Relaxed structures from a DFT study of one Re atom on free-standing pristine monolayer 1H-MoSe2

They can include metastable forms and reference structures, such as a clean host or a free molecule. Learned potentials proposed many of the starting structures, and made any amorphous part.

A slab (Mo27ReSe54, net moment 1 μB), relaxed in r2SCAN+rVV10:
82
Lattice="14.8664 8.5831 0 -14.8664 8.5831 0 0 0 17" pbc="T T F"
Se 1.65 0.954 6.308
Se -6.604 3.816 6.275
Se -3.299 3.795 6.304
Se -0.007 3.794 6.305
Se 3.297 3.814 6.276
Se 6.618 3.824 6.274
Se -11.568 6.681 6.292
Se -8.248 6.679 6.259
Se -4.941 6.678 6.274
Se -1.653 6.665 6.294
Se 1.635 6.677 6.275
Se 4.941 6.678 6.258
Se 8.261 6.68 6.289
Se -9.91 9.548 6.271
Se -6.595 9.547 6.272
Se 3.288 9.546 6.272
Se 6.603 9.548 6.27
Se 9.909 9.54 6.303
Se -3.288 9.55 6.306
Se -0.018 9.55 6.306
Se -4.928 12.417 6.325
Se 1.621 12.418 6.327
Se 4.942 12.407 6.274
Se 11.588 6.694 6.419
Se 13.214 9.501 6.388
Se -1.652 12.431 6.375
Se -0.031 15.279 6.427
Mo 3.313 1.916 7.948
Mo -8.259 4.774 7.924
Mo -4.959 4.777 7.938
Mo 1.652 4.776 7.94
Mo 4.953 4.774 7.924
Mo -9.885 7.636 7.923
Mo -6.6 7.631 7.923
Mo -3.302 7.629 7.948
Mo -0.004 7.629 7.948
Mo 3.294 7.631 7.924
Mo 6.579 7.635 7.922
Mo -8.254 10.496 7.927
Mo 4.948 10.496 7.927
Mo 8.247 10.499 7.945
Mo 0.041 1.904 7.987
Mo -1.653 4.762 7.961
Mo 8.25 4.772 7.954
Mo -13.161 7.664 7.986
Mo 9.855 7.667 7.979
Mo -4.96 10.483 7.953
Mo -1.653 10.494 7.992
Mo 1.654 10.483 7.954
Mo 11.517 10.487 7.984
Mo -3.314 13.336 8.04
Mo 0.008 13.336 8.044
Mo 3.311 13.355 7.956
Mo 13.208 7.634 8.078
Se 1.695 0.978 9.646
Se -6.619 3.829 9.591
Se -3.325 3.836 9.615
Se 0.018 3.838 9.618
Se 3.313 3.83 9.593
Se 6.591 3.814 9.593
Se -11.483 6.683 9.608
Se -8.243 6.678 9.582
Se -4.962 6.681 9.595
Se -1.653 6.676 9.609
Se 1.656 6.681 9.596
Se 4.937 6.678 9.582
Se 8.181 6.684 9.605
Se -9.891 9.541 9.588
Se -6.62 9.526 9.592
Se -3.316 9.522 9.621
Se 0.01 9.522 9.621
Se 3.314 9.526 9.592
Se 6.586 9.541 9.587
Se 9.865 9.56 9.643
Se -5.007 12.355 9.636
Se 1.701 12.352 9.637
Se 4.971 12.396 9.593
Se -1.654 12.379 9.688
Se -1.654 1.071 9.766
Se 11.247 6.579 9.86
Se 0.327 15.155 9.876
Re -1.646 16.062 10.742

A slab (Mo27ReSe54, net moment 3 μB), relaxed in r2SCAN+rVV10:
82
Lattice="14.8664 8.5831 0 -14.8664 8.5831 0 0 0 17" pbc="T T F"
Se -1.65 0.952 5.813
Se 1.648 0.952 5.815
Se -6.612 3.817 5.793
Se -3.308 3.817 5.793
Se -0.001 3.811 5.804
Se 3.305 3.817 5.794
Se 6.609 3.817 5.794
Se -11.568 6.677 5.804
Se -8.265 6.678 5.796
Se -4.959 6.677 5.792
Se -1.653 6.671 5.796
Se 1.651 6.67 5.797
Se 4.956 6.676 5.792
Se 8.262 6.678 5.796
Se 11.565 6.678 5.804
Se -9.909 9.538 5.794
Se -6.607 9.538 5.793
Se -3.305 9.535 5.792
Se -0.001 9.533 5.793
Se 3.302 9.534 5.792
Se 6.604 9.537 5.792
Se 9.906 9.538 5.792
Se -4.953 12.4 5.796
Se -1.654 12.394 5.792
Se 1.652 12.394 5.793
Se 4.95 12.4 5.796
Se -0.001 15.262 5.813
Mo -3.318 1.915 7.444
Mo 3.316 1.915 7.447
Mo -0.001 13.336 7.444
Mo -0.002 1.908 7.476
Mo -8.263 4.769 7.452
Mo -4.96 4.771 7.451
Mo -1.657 4.767 7.458
Mo 1.654 4.766 7.458
Mo 4.957 4.771 7.452
Mo 8.26 4.769 7.453
Mo -9.912 7.634 7.458
Mo -6.609 7.631 7.451
Mo -3.307 7.629 7.451
Mo -0.001 7.627 7.452
Mo 3.304 7.628 7.451
Mo 6.606 7.631 7.451
Mo 9.909 7.634 7.457
Mo 13.214 7.63 7.475
Mo -8.256 10.492 7.452
Mo -4.955 10.49 7.451
Mo -1.654 10.486 7.451
Mo 1.651 10.486 7.451
Mo 4.953 10.489 7.451
Mo 8.254 10.492 7.451
Mo -3.301 13.349 7.457
Mo 3.299 13.349 7.458
Mo 1.651 16.211 7.476
Se 1.641 0.948 9.144
Se -6.612 3.816 9.109
Se -3.313 3.817 9.114
Se -0.002 3.828 9.121
Se 3.311 3.819 9.115
Se 6.609 3.817 9.11
Se -11.553 6.669 9.121
Se -8.258 6.677 9.111
Se -4.958 6.678 9.11
Se -1.656 6.677 9.111
Se 1.653 6.677 9.111
Se 4.956 6.678 9.11
Se 8.256 6.677 9.111
Se 11.551 6.669 9.12
Se -9.904 9.542 9.115
Se -6.606 9.537 9.11
Se -3.306 9.535 9.11
Se -0.001 9.533 9.109
Se 3.303 9.535 9.11
Se 6.604 9.537 9.11
Se 9.903 9.542 9.114
Se 13.226 9.528 9.149
Se -4.956 12.395 9.111
Se -1.652 12.389 9.114
Se 1.649 12.389 9.114
Se 4.954 12.395 9.111
Se -0.002 15.274 9.149
Re 0.009 0.005 11.208

A slab (Mo27ReSe54, net moment 1 μB), relaxed in r2SCAN+rVV10:
82
Lattice="14.8664 8.5831 0 -14.8664 8.5831 0 0 0 17" pbc="T T F"
Se -6.568 3.811 6.306
Se 3.322 3.803 6.31
Se -4.933 6.643 6.307
Se -1.63 6.627 6.329
Se -11.558 6.679 6.303
Se -8.249 6.67 6.294
Se 1.673 6.657 6.294
Se 4.985 6.66 6.272
Se 8.292 6.669 6.274
Se -9.914 9.531 6.306
Se -6.595 9.511 6.275
Se -3.284 9.508 6.272
Se 0.021 9.509 6.275
Se 3.331 9.534 6.259
Se 6.642 9.532 6.272
Se 9.961 9.541 6.325
Se -8.244 12.382 6.277
Se -4.941 12.373 6.259
Se -1.625 12.377 6.27
Se 1.674 12.389 6.275
Se 4.984 12.398 6.274
Se -3.28 15.247 6.289
Se 0.021 15.244 6.302
Se -1.604 0.956 6.418
Se 1.64 0.96 6.388
Se -3.255 3.788 6.377
Se 0.022 3.767 6.43
Mo -8.239 4.759 7.948
Mo 4.987 4.762 7.949
Mo -6.591 7.616 7.948
Mo 3.341 7.638 7.924
Mo 6.634 7.62 7.928
Mo -8.233 10.476 7.94
Mo -4.939 10.471 7.924
Mo -1.632 10.471 7.927
Mo 1.677 10.477 7.924
Mo 4.98 10.485 7.923
Mo -6.584 13.336 7.924
Mo -3.293 13.314 7.922
Mo 0.02 13.326 7.945
Mo 3.329 13.333 7.938
Mo 3.341 1.934 7.988
Mo -4.933 4.755 7.993
Mo -1.641 4.772 8.046
Mo 1.728 4.787 7.988
Mo -9.898 7.621 7.961
Mo -3.29 7.625 7.954
Mo 0.026 7.623 7.957
Mo 9.929 7.61 7.954
Mo 8.27 10.479 7.954
Mo 11.564 10.479 8.041
Mo -1.628 16.135 7.978
Mo 1.645 16.164 7.982
Mo 0.02 1.886 8.078
Se 3.365 3.829 9.647
Se -8.241 6.664 9.609
Se -4.944 6.681 9.622
Se -1.647 6.731 9.639
Se 1.717 6.731 9.61
Se 4.989 6.68 9.59
Se 8.27 6.651 9.593
Se -9.862 9.53 9.618
Se -6.581 9.527 9.596
Se -3.289 9.541 9.593
Se 0.025 9.541 9.594
Se 3.334 9.54 9.582
Se 6.612 9.521 9.592
Se 9.868 9.503 9.636
Se -8.221 12.388 9.594
Se -4.943 12.37 9.582
Se -1.64 12.367 9.587
Se 1.678 12.37 9.591
Se 4.976 12.379 9.595
Se 8.259 12.383 9.621
Se -3.315 15.177 9.605
Se 0.017 15.197 9.642
Se 3.331 15.218 9.615
Se -3.302 3.811 9.689
Se -13.094 9.464 9.767
Se 0.093 4.142 9.88
Se 12.995 9.302 9.859
Re -0.106 1.978 10.741

A slab (Mo27ReSe54, net moment 3 μB), relaxed in r2SCAN+rVV10:
82
Lattice="14.8664 8.5831 0 -14.8664 8.5831 0 0 0 17" pbc="T T F"
Se 11.336 6.545 6.473
Se -4.985 6.73 6.726
Se -1.661 6.701 6.745
Se -0.003 9.52 6.728
Se 3.335 9.486 6.726
Se 6.614 9.501 6.736
Se -3.332 9.562 6.735
Se 9.923 9.579 6.744
Se -1.61 12.389 6.744
Se 4.973 12.379 6.746
Se 8.242 12.405 6.728
Se -1.663 1.123 6.771
Se -0.004 3.829 6.837
Se 6.57 3.794 6.806
Se -3.318 3.881 6.769
Se 1.657 6.644 6.78
Se 4.953 6.612 6.779
Se -8.284 6.697 6.78
Se 8.237 6.667 6.759
Se -6.665 9.568 6.779
Se -4.975 12.384 6.759
Se 1.702 12.354 6.77
Se 0.141 15.165 6.771
Se 3.314 15.249 6.836
Se 3.258 3.729 6.87
Se -10.009 9.542 6.87
Se 1.499 0.866 7.055
Mo 13.083 7.554 7.96
Mo -4.999 4.832 8.382
Mo -1.663 4.847 8.448
Mo 8.256 4.767 8.425
Mo -0.008 7.64 8.407
Mo 3.321 7.608 8.418
Mo 6.603 7.612 8.42
Mo -6.617 7.656 8.418
Mo -3.321 7.664 8.393
Mo 9.948 7.651 8.358
Mo 1.685 10.422 8.382
Mo -4.973 10.497 8.42
Mo -1.66 10.484 8.39
Mo 4.976 10.459 8.393
Mo 8.249 10.488 8.39
Mo 3.365 13.304 8.448
Mo 6.612 13.34 8.407
Mo -3.267 13.373 8.358
Mo -3.356 2.006 8.458
Mo 4.936 4.74 8.479
Mo 1.641 4.787 8.49
Mo -9.901 7.612 8.49
Mo -8.294 10.489 8.479
Mo 0.059 13.258 8.458
Mo 3.226 1.863 8.572
Mo -0.146 2.102 8.659
Mo 1.747 15.991 8.659
Re 14.099 8.141 9.873
Se 8.309 6.696 10.048
Se 11.76 6.79 9.978
Se -4.913 12.432 10.048
Se 6.621 3.823 10.121
Se -3.398 3.968 10.066
Se -8.212 6.652 10.093
Se -4.968 6.72 10.06
Se 1.654 6.73 10.092
Se 4.964 6.671 10.098
Se -1.68 6.757 10.079
Se -6.608 9.547 10.098
Se -0.002 9.538 10.051
Se 3.335 9.505 10.06
Se 6.619 9.523 10.062
Se 9.885 9.539 10.053
Se -3.31 9.555 10.062
Se 1.737 12.241 10.066
Se 5.011 12.334 10.079
Se -1.663 12.375 10.053
Se 8.259 12.396 10.051
Se 3.28 3.816 10.171
Se -0.02 4.029 10.213
Se -9.923 9.517 10.171
Se 3.478 15.135 10.213
Se 1.499 0.866 10.272
Se -1.844 1.573 10.527
Se 0.439 14.784 10.527

A slab (Mo27ReSe54, net moment 3 μB), relaxed in r2SCAN+rVV10:
82
Lattice="14.8664 8.5831 0 -14.8664 8.5831 0 0 0 17" pbc="T T F"
Se -1.487 1.596 6.427
Se -3.779 14.793 6.428
Se 10.037 9.463 6.74
Se -3.286 4.064 6.785
Se 8.052 6.535 6.786
Se -6.58 3.819 6.859
Se 0.097 3.962 6.943
Se 4.904 6.641 6.937
Se -8.251 6.665 6.942
Se -4.952 6.737 6.936
Se -1.613 6.765 6.939
Se 3.317 9.533 6.942
Se 6.617 9.509 6.859
Se -5.036 12.239 6.943
Se -8.318 12.318 6.94
Se 4.961 12.394 6.924
Se 3.307 3.797 6.97
Se 1.67 6.71 6.968
Se -13.172 9.501 6.961
Se -9.911 9.506 6.969
Se -6.629 9.503 6.969
Se -3.287 9.542 6.969
Se 0.026 9.551 6.968
Se -1.6 12.378 6.961
Se 1.651 12.408 6.993
Se -0.086 15.308 7.044
Se 3.293 15.253 6.993
Mo 12.323 8.144 7.15
Mo -3.169 2.127 8.321
Mo 9.788 7.402 8.322
Mo 8.342 10.442 8.448
Mo 0.035 1.972 8.512
Mo -4.934 4.789 8.533
Mo 6.6 7.599 8.534
Mo -3.343 13.287 8.513
Mo 4.953 4.742 8.617
Mo -1.639 4.847 8.559
Mo 1.696 4.813 8.637
Mo -9.887 7.603 8.622
Mo -6.61 7.612 8.618
Mo -3.283 7.643 8.616
Mo 3.317 7.639 8.618
Mo 0.025 7.658 8.634
Mo -4.973 10.428 8.637
Mo -11.551 10.472 8.63
Mo -8.272 10.454 8.635
Mo -1.63 10.488 8.629
Mo 1.686 10.481 8.622
Mo 5.003 10.475 8.563
Mo -6.67 13.299 8.56
Mo 3.335 13.333 8.625
Mo 6.644 13.317 8.563
Mo 0.012 13.362 8.682
Mo 1.648 16.195 8.682
Re -1.413 16.074 8.976
Se 10.084 9.436 9.942
Se -1.655 1.048 10.141
Se 11.479 6.629 10.141
Se -3.283 3.817 10.177
Se 0.004 3.837 10.223
Se -4.942 6.644 10.248
Se 4.989 6.679 10.248
Se 8.267 6.656 10.178
Se 6.723 9.525 10.16
Se 8.327 12.302 10.16
Se -4.973 12.382 10.224
Se 5.019 12.36 10.242
Se 1.623 0.989 10.262
Se 3.319 3.804 10.293
Se -8.232 6.609 10.263
Se -11.509 6.654 10.29
Se -1.635 6.69 10.275
Se 1.679 6.706 10.301
Se -9.914 9.501 10.295
Se -6.62 9.497 10.301
Se -3.287 9.527 10.292
Se 3.374 9.546 10.263
Se 0.029 9.555 10.294
Se -8.264 12.375 10.276
Se -1.697 12.403 10.262
Se 1.697 12.361 10.289
Se 0.251 15.113 10.573

A slab (Mo27ReSe54, net moment 3 μB), relaxed in r2SCAN+rVV10:
82
Lattice="14.8664 8.5831 0 -14.8664 8.5831 0 0 0 17" pbc="T T F"
Se -3.759 14.794 6.345
Se 8.034 6.538 6.818
Se -6.538 3.778 6.945
Se 10.166 9.415 6.905
Se 6.651 9.502 6.919
Se -5.08 12.232 6.919
Se -1.609 12.339 6.9
Se 4.987 12.389 6.944
Se -1.457 1.344 7.002
Se -3.239 3.907 7.011
Se 4.895 6.637 6.989
Se -11.541 6.666 6.965
Se -8.243 6.656 6.987
Se -4.943 6.678 7
Se -1.63 6.716 7.03
Se 1.665 6.715 7.028
Se -9.954 9.513 7.043
Se -6.651 9.486 6.992
Se -3.323 9.508 6.976
Se 0.014 9.536 6.98
Se 3.323 9.539 6.952
Se -8.355 12.312 6.986
Se 1.665 12.42 6.958
Se 3.277 3.794 7.073
Se 0.075 3.968 7.08
Se -0.147 15.33 7.089
Se 1.643 0.964 7.183
Mo 12.254 7.864 7.682
Mo 9.708 7.385 8.417
Mo -3.355 13.285 8.433
Mo -4.936 4.769 8.647
Mo 6.59 7.592 8.591
Mo -4.989 10.436 8.64
Mo 8.343 10.417 8.556
Mo -1.67 10.49 8.61
Mo 1.683 10.509 8.615
Mo 5.002 10.474 8.585
Mo -6.685 13.299 8.577
Mo -0.014 13.284 8.636
Mo 3.343 13.344 8.624
Mo 6.653 13.305 8.605
Mo -3.193 2.052 8.687
Mo 4.94 4.75 8.684
Mo -1.618 4.865 8.732
Mo 1.7 4.867 8.746
Mo -9.896 7.582 8.667
Mo -6.605 7.606 8.656
Mo -3.301 7.648 8.666
Mo 0.016 7.678 8.681
Mo 3.317 7.67 8.654
Mo -8.275 10.439 8.677
Mo 1.763 16.067 8.737
Mo -11.537 10.486 8.754
Mo 0.054 2.198 8.855
Re 14.107 8.293 9.161
Se 11.679 6.771 9.854
Se 9.975 9.368 10.136
Se 6.681 9.517 10.221
Se 8.294 12.296 10.248
Se -4.946 12.424 10.204
Se -1.723 12.424 10.213
Se -8.224 6.603 10.298
Se 8.227 6.607 10.258
Se -4.958 6.671 10.314
Se 4.971 6.697 10.302
Se -6.608 9.504 10.329
Se -3.307 9.56 10.306
Se 0.008 9.608 10.292
Se 3.354 9.584 10.279
Se -8.255 12.364 10.311
Se 1.683 12.376 10.277
Se 5.007 12.356 10.258
Se 3.336 3.833 10.394
Se -3.323 3.913 10.37
Se -1.648 6.777 10.362
Se 1.694 6.797 10.362
Se -13.181 9.493 10.398
Se -9.882 9.478 10.363
Se 3.408 15.172 10.373
Se 0.066 4.066 10.483
Se 0.153 15.081 10.51
Se -1.634 1.38 10.655

A slab (Mo27ReSe54, net moment 3 μB), relaxed in r2SCAN+rVV10:
82
Lattice="14.8664 8.5831 0 -14.8664 8.5831 0 0 0 17" pbc="T T F"
Se -1.632 1.234 6.78
Se 3.278 3.779 6.837
Se -3.288 4.025 6.763
Se 0.024 4.015 6.769
Se 8.093 6.533 6.75
Se -8.198 6.634 6.842
Se 4.922 6.637 6.841
Se -4.949 6.728 6.837
Se 1.678 6.728 6.837
Se -1.633 6.789 6.833
Se -9.939 9.481 6.838
Se -6.63 9.522 6.831
Se 3.356 9.529 6.832
Se 6.669 9.483 6.841
Se -3.307 9.57 6.842
Se 0.037 9.572 6.841
Se -8.327 12.317 6.834
Se 5.049 12.323 6.836
Se -5.005 12.355 6.845
Se -1.64 12.382 6.834
Se 1.723 12.367 6.846
Se 8.32 12.357 6.842
Se 3.489 15.126 6.756
Se -3.41 15.151 6.82
Se 0.113 15.179 6.828
Se -13.272 9.447 6.933
Se 10.022 9.441 6.928
Mo -3.264 2.287 8.501
Mo -0.001 2.264 8.5
Mo 4.917 4.722 8.5
Mo -4.934 4.828 8.5
Mo 1.668 4.825 8.5
Mo -1.632 4.903 8.5
Mo 9.623 7.321 8.5
Mo -9.86 7.563 8.5
Mo -6.594 7.637 8.5
Mo 3.32 7.641 8.5
Mo 6.582 7.562 8.5
Mo -3.298 7.681 8.5
Mo 0.029 7.683 8.5
Mo 11.951 8.339 8.501
Mo -8.296 10.428 8.5
Mo 5.023 10.434 8.5
Mo 8.304 10.45 8.5
Mo -11.565 10.459 8.5
Mo -4.994 10.47 8.5
Mo -1.634 10.5 8.5
Mo 1.719 10.479 8.5
Mo -3.313 13.249 8.5
Mo -6.709 13.282 8.5
Mo 0.03 13.266 8.5
Mo 3.427 13.291 8.5
Mo 6.677 13.303 8.5
Mo 1.954 15.926 8.5
Re -0.421 16.901 8.499
Se -13.272 9.447 10.067
Se 10.023 9.44 10.073
Se -1.631 1.234 10.221
Se 3.278 3.779 10.162
Se -3.288 4.026 10.238
Se 0.025 4.014 10.23
Se 8.092 6.533 10.249
Se -8.198 6.634 10.159
Se 4.922 6.637 10.159
Se -4.949 6.728 10.164
Se 1.678 6.728 10.163
Se -1.633 6.789 10.167
Se -9.939 9.482 10.162
Se -6.63 9.522 10.169
Se 3.356 9.528 10.168
Se 6.669 9.483 10.159
Se -3.307 9.57 10.158
Se 0.037 9.572 10.159
Se -8.327 12.317 10.165
Se 5.049 12.323 10.165
Se -5.005 12.355 10.154
Se -1.64 12.382 10.166
Se 1.722 12.367 10.155
Se 8.32 12.357 10.158
Se 3.489 15.126 10.244
Se -3.411 15.151 10.181
Se 0.112 15.179 10.171

A slab (Mo27ReSe54, net moment 3 μB), relaxed in r2SCAN+rVV10:
82
Lattice="14.8664 8.5831 0 -14.8664 8.5831 0 0 0 17" pbc="T T F"
Se -0.033 4.172 6.618
Se -12.918 9.329 6.613
Se 12.998 9.414 6.694
Se -3.316 3.823 6.845
Se 6.597 3.813 6.801
Se -8.239 6.657 6.797
Se -4.963 6.679 6.803
Se -1.69 6.745 6.821
Se 1.666 6.742 6.811
Se 4.948 6.669 6.802
Se 8.24 6.666 6.801
Se -9.846 9.517 6.812
Se -6.594 9.529 6.798
Se 6.592 9.522 6.798
Se 9.859 9.529 6.812
Se -3.312 9.564 6.797
Se -0.007 9.564 6.798
Se 3.303 9.553 6.798
Se -4.976 12.393 6.798
Se -1.657 12.402 6.807
Se 1.65 12.391 6.802
Se 4.974 12.378 6.797
Se 8.258 12.392 6.807
Se -3.337 15.22 6.812
Se 0.001 15.247 6.846
Se 3.344 15.192 6.822
Se 3.284 3.804 6.85
Re 0.088 1.955 7.409
Mo -4.97 4.78 8.472
Mo -1.676 4.842 8.487
Mo 1.626 4.849 8.477
Mo 4.952 4.767 8.465
Mo 8.243 4.763 8.462
Mo -9.868 7.599 8.467
Mo -6.604 7.624 8.463
Mo 6.593 7.62 8.462
Mo 9.879 7.612 8.468
Mo -3.336 7.675 8.465
Mo -0.006 7.682 8.467
Mo 3.315 7.661 8.462
Mo -11.507 10.429 8.477
Mo -8.226 10.487 8.462
Mo -4.96 10.496 8.46
Mo -1.658 10.503 8.463
Mo 1.648 10.497 8.463
Mo 4.957 10.484 8.46
Mo 8.224 10.48 8.465
Mo 11.485 10.481 8.485
Mo -3.331 13.329 8.464
Mo 0.002 13.335 8.472
Mo 3.326 13.302 8.465
Mo 6.614 13.341 8.464
Mo -1.7 16.153 8.485
Mo 1.704 16.159 8.486
Mo 0.076 1.947 9.635
Se -3.326 3.827 10.117
Se 3.287 3.806 10.095
Se 6.6 3.812 10.125
Se -8.235 6.656 10.131
Se -4.965 6.686 10.13
Se 4.948 6.672 10.124
Se 8.235 6.663 10.125
Se -1.695 6.765 10.12
Se 1.672 6.755 10.122
Se -9.832 9.516 10.122
Se -6.592 9.531 10.124
Se 6.587 9.521 10.125
Se 9.838 9.523 10.13
Se -3.315 9.567 10.128
Se -0.006 9.568 10.131
Se 3.305 9.554 10.124
Se -4.98 12.39 10.125
Se -1.662 12.397 10.126
Se 1.655 12.386 10.131
Se 4.975 12.374 10.128
Se 8.252 12.391 10.126
Se -3.353 15.205 10.13
Se -0.001 15.237 10.116
Se 3.359 15.178 10.12
Se 12.945 9.383 10.309
Se -0.028 4.221 10.382
Se -12.873 9.309 10.387
